Relaxed surfaces of Cu2HgGeSe2S2 (C2)

Miller indices refer to the conventional cell with roughly a = 12.2 Å, b = 5.7 Å, c = 5.7 Å, beta = 116.9°. A slab's termination, or an adsorbate's site, needn't be the most stable one. Unless it was free, the lattice is the bulk crystal's, which may come from another functional.

A (100) slab (6 Cu, 3 Ge, 3 Hg, 6 S and 6 Se atoms), relaxed in r2SCAN with the first 11 atoms held:
24
Lattice="5.6403 0 0 0 5.6559 0 0 0 29.1266" pbc="T T F"
Se 4.39 4.262 11.277
Cu 5.628 0.343 12.47
Cu 2.808 2.833 12.46
S 4.127 1.484 13.734
Se 1.57 4.57 13.654
Ge 2.907 0.208 15.16
Hg 0.001 3.036 15.16
S 4.127 4.589 16.586
Se 1.57 1.503 16.667
Cu 5.628 0.074 17.85
Cu 2.808 3.24 17.86
Se 3.61 0.751 6.884
Cu 2.559 2.521 7.771
Cu 5.394 5.354 7.759
S 1.237 4.02 8.576
Hg 3.126 0.251 9.508
Ge 5.519 2.619 9.812
S 1.422 1.576 11.199
Se 4.34 1.761 18.996
S 1.329 4.406 19.077
Ge 0.103 3.069 20.453
Hg 2.874 0.275 20.948
S 1.264 1.872 21.867
Se 4.478 4.277 22.01

A (110) slab (12 Cu, 6 Ge, 6 Hg, 12 S and 12 Se atoms), relaxed in r2SCAN with the first 22 atoms held:
48
Lattice="6.6794 0 0 -2.0078 10.3021 0 0 0 29.1327" pbc="T T F"
S -0.088 4.545 11.387
S 2.248 9.696 11.387
Hg 3.107 1.62 12.068
Hg -1.237 6.771 12.068
Se 0.596 1.075 12.759
Se 2.931 6.226 12.759
Cu -0.173 3.331 13.302
Cu 2.163 8.482 13.302
Se 4.293 2.765 14.156
Se -0.05 7.916 14.156
Ge 3.048 4.752 14.642
Ge -1.296 9.903 14.642
S 0.855 4.346 15.063
S 3.191 9.497 15.063
Cu 4.017 0.984 15.806
Cu -0.327 6.135 15.806
S 1.874 0.474 16.385
S 4.21 5.625 16.385
Hg 0.725 2.7 17.065
Hg 3.061 7.851 17.065
Se 4.893 2.155 17.756
Se 0.55 7.306 17.756
Se 0.801 10.033 7.63
Se 5.452 5.182 7.706
Hg 5.046 0.661 8.005
Cu 2.508 1.749 8.801
Se 2.138 6.719 8.906
Cu 4.457 6.906 8.964
Se 0.14 1.848 9.195
Ge 5.454 3.885 9.555
Ge 1.071 8.64 9.693
S 3.29 3.318 10.112
S -1.163 8.463 10.107
Cu 2.023 5.158 10.717
Cu 4.353 10.291 10.787
Cu 4.244 4.447 18.344
Cu -0.205 9.576 18.342
Se 1.968 3.846 19.106
Se 4.238 8.999 19.178
Ge 0.57 5.726 19.584
Ge 5.127 0.814 19.716
S 2.81 0.485 20.063
S 5.198 5.259 20.225
Cu 3.777 6.951 20.303
Cu 1.223 2.035 20.396
Hg 1.121 8.683 21.056
S 1.832 6.475 21.38
S 6.046 1.613 21.475
